Relaxed surfaces of ZnMoTiO6 (Pbcn)

Miller indices refer to the conventional cell with roughly a = 4.6 Å, b = 17.2 Å, c = 4.9 Å. A slab's termination, or an adsorbate's site, needn't be the most stable one. Unless it was free, the lattice is the bulk crystal's, which may come from another functional.

A (010) slab with OH added as an adsorbate (1 H, 8 Mo, 49 O, 8 Ti and 8 Zn atoms, net moment 1 μB), relaxed in r2SCAN with the first 36 atoms held:
74
Lattice="4.6306 4.8837 0 -4.6306 4.8837 0 0 0 30.2642" pbc="T T F"
O -1.139 2.794 6.086
O -3.492 4.531 6.086
O 1.139 4.531 6.086
O -1.139 7.678 6.086
Zn -2.315 6.105 6.673
Zn 2.315 6.105 6.673
Mo 0 3.663 7.114
Mo 0 8.546 7.114
O 0.984 2.162 7.661
O -0.984 5.163 7.661
O 3.647 5.163 7.661
O 0.984 7.046 7.661
O -1.097 2.79 8.881
O -3.533 4.535 8.881
O 1.097 4.535 8.881
O -1.097 7.674 8.881
Ti 0 1.221 9.267
Ti 0 6.105 9.267
Ti -2.315 3.663 10.005
Ti 2.315 3.663 10.005
O 1.225 2.079 10.383
O -1.225 5.247 10.383
O 3.405 5.247 10.383
O 1.225 6.963 10.383
O -1.339 2.751 11.62
O -3.292 4.574 11.62
O 1.339 4.574 11.62
O -1.339 7.635 11.62
Mo -2.315 6.105 12.093
Mo 2.315 6.105 12.093
Zn 0 3.663 12.811
Zn 0 8.546 12.811
O 1.124 1.975 13.171
O -1.124 5.351 13.171
O 3.506 5.351 13.171
O 1.124 6.858 13.171
O -1.125 2.911 14.593
O -3.506 4.418 14.595
O 1.123 4.414 14.596
O -1.124 7.792 14.59
Zn -0.001 1.221 14.951
Zn 0.003 6.106 14.951
Mo -2.312 3.669 15.673
Mo 2.315 3.657 15.672
O 1.34 2.128 16.143
O -1.337 5.196 16.145
O 3.292 5.191 16.14
O 1.34 7.016 16.143
O -1.218 2.809 17.378
O -3.4 4.513 17.391
O 1.23 4.521 17.387
O -1.227 7.685 17.377
Ti 2.315 6.11 17.738
Ti -2.319 6.096 17.767
Ti 0.007 3.66 18.505
Ti -0.014 8.535 18.506
O 1.096 2.089 18.873
O -1.088 5.23 18.893
O 3.531 5.239 18.87
O 1.091 6.959 18.882
O -0.997 2.744 20.083
O -3.676 4.591 20.106
O -0.994 7.603 20.093
O 1.001 4.588 20.155
Mo -0.051 1.211 20.619
Mo 0.026 6.113 20.636
Zn -2.298 3.714 21.082
Zn 2.342 3.646 21.228
O 1.068 2.029 21.693
O -1.142 5.283 21.703
O 3.436 5.303 21.668
O 1.138 7.007 21.664
H -1.669 6.806 22.956
O 2.651 2.84 23.118

A (010) slab (8 Mo, 48 O, 8 Ti and 8 Zn atoms), relaxed in HSE06+D4 with the first 36 atoms held:
72
Lattice="4.6306 4.8837 0 -4.6306 4.8837 0 0 0 30.2642" pbc="T T F"
O -1.139 2.794 6.086
O -3.492 4.531 6.086
O 1.139 4.531 6.086
O -1.139 7.678 6.086
Zn -2.315 6.105 6.673
Zn 2.315 6.105 6.673
Mo 0 3.663 7.114
Mo 0 8.546 7.114
O 0.984 2.162 7.661
O -0.984 5.163 7.661
O 3.647 5.163 7.661
O 0.984 7.046 7.661
O -1.097 2.79 8.881
O -3.533 4.535 8.881
O 1.097 4.535 8.881
O -1.097 7.674 8.881
Ti 0 1.221 9.267
Ti 0 6.105 9.267
Ti -2.315 3.663 10.005
Ti 2.315 3.663 10.005
O 1.225 2.079 10.383
O -1.225 5.247 10.383
O 3.405 5.247 10.383
O 1.225 6.963 10.383
O -1.339 2.751 11.62
O -3.292 4.574 11.62
O 1.339 4.574 11.62
O -1.339 7.635 11.62
Mo -2.315 6.105 12.093
Mo 2.315 6.105 12.093
Zn 0 3.663 12.811
Zn 0 8.546 12.811
O 1.124 1.975 13.171
O -1.124 5.351 13.171
O 3.506 5.351 13.171
O 1.124 6.858 13.171
O -1.135 2.918 14.594
O -3.496 4.408 14.594
O 1.135 4.408 14.594
O -1.135 7.801 14.594
Zn 0 1.221 14.958
Zn 0 6.105 14.958
Mo -2.315 3.663 15.656
Mo 2.315 3.663 15.656
O 1.352 2.14 16.124
O -1.352 5.186 16.124
O 3.279 5.186 16.124
O 1.352 7.024 16.124
O -1.23 2.804 17.345
O -3.4 4.522 17.345
O 1.23 4.522 17.345
O -1.23 7.687 17.345
Ti -2.315 6.105 17.712
Ti 2.315 6.105 17.712
Ti 0 3.663 18.435
Ti 0 8.546 18.435
O 1.092 2.093 18.812
O -1.092 5.232 18.812
O 3.539 5.232 18.812
O 1.092 6.977 18.812
O -0.973 2.719 20.018
O -3.657 4.607 20.018
O 0.973 4.607 20.018
O -0.973 7.602 20.018
Mo 0 1.221 20.556
Mo 0 6.105 20.556
Zn -2.315 3.663 20.989
Zn 2.315 3.663 20.989
O 1.126 2.073 21.577
O -1.126 5.253 21.577
O 3.505 5.253 21.577
O 1.126 6.957 21.577

A (010) slab with OH added as an adsorbate (1 H, 8 Mo, 49 O, 8 Ti and 8 Zn atoms, net moment 1 μB), relaxed in HSE06+D4 with the first 36 atoms held:
74
Lattice="4.6306 4.8837 0 -4.6306 4.8837 0 0 0 30.2642" pbc="T T F"
O -1.139 2.794 6.086
O -3.492 4.531 6.086
O 1.139 4.531 6.086
O -1.139 7.678 6.086
Zn -2.315 6.105 6.673
Zn 2.315 6.105 6.673
Mo 0 3.663 7.114
Mo 0 8.546 7.114
O 0.984 2.162 7.661
O -0.984 5.163 7.661
O 3.647 5.163 7.661
O 0.984 7.046 7.661
O -1.097 2.79 8.881
O -3.533 4.535 8.881
O 1.097 4.535 8.881
O -1.097 7.674 8.881
Ti 0 1.221 9.267
Ti 0 6.105 9.267
Ti -2.315 3.663 10.005
Ti 2.315 3.663 10.005
O 1.225 2.079 10.383
O -1.225 5.247 10.383
O 3.405 5.247 10.383
O 1.225 6.963 10.383
O -1.339 2.751 11.62
O -3.292 4.574 11.62
O 1.339 4.574 11.62
O -1.339 7.635 11.62
Mo -2.315 6.105 12.093
Mo 2.315 6.105 12.093
Zn 0 3.663 12.811
Zn 0 8.546 12.811
O 1.124 1.975 13.171
O -1.124 5.351 13.171
O 3.506 5.351 13.171
O 1.124 6.858 13.171
O -1.137 2.917 14.589
O -3.497 4.403 14.595
O 1.135 4.407 14.594
O -1.137 7.804 14.592
Zn 0.002 1.221 14.959
Zn -0.002 6.104 14.959
Mo -2.317 3.655 15.656
Mo 2.317 3.668 15.658
O 1.353 2.14 16.124
O -1.352 5.182 16.119
O 3.281 5.187 16.126
O 1.352 7.019 16.125
O -1.23 2.797 17.339
O -1.221 7.688 17.34
O -3.398 4.522 17.351
O 1.235 4.516 17.354
Ti -2.314 6.107 17.695
Ti 2.311 6.095 17.723
Ti -0.016 3.653 18.442
Ti 0.006 8.541 18.441
O 1.089 2.077 18.812
O -1.096 5.234 18.798
O 3.544 5.225 18.825
O 1.093 6.975 18.807
O -0.977 2.717 20.005
O 0.948 4.597 20.024
O -0.983 7.625 20.002
O -3.64 4.595 20.071
Mo 0.037 1.235 20.542
Mo -0.04 6.099 20.534
Zn 2.347 3.732 20.969
Zn -2.277 3.655 21.113
O 1.132 2.11 21.564
O -1.175 5.316 21.572
O 3.507 5.313 21.611
O 1.061 6.902 21.599
H -1.623 1.902 22.84
O -1.922 2.818 23.03
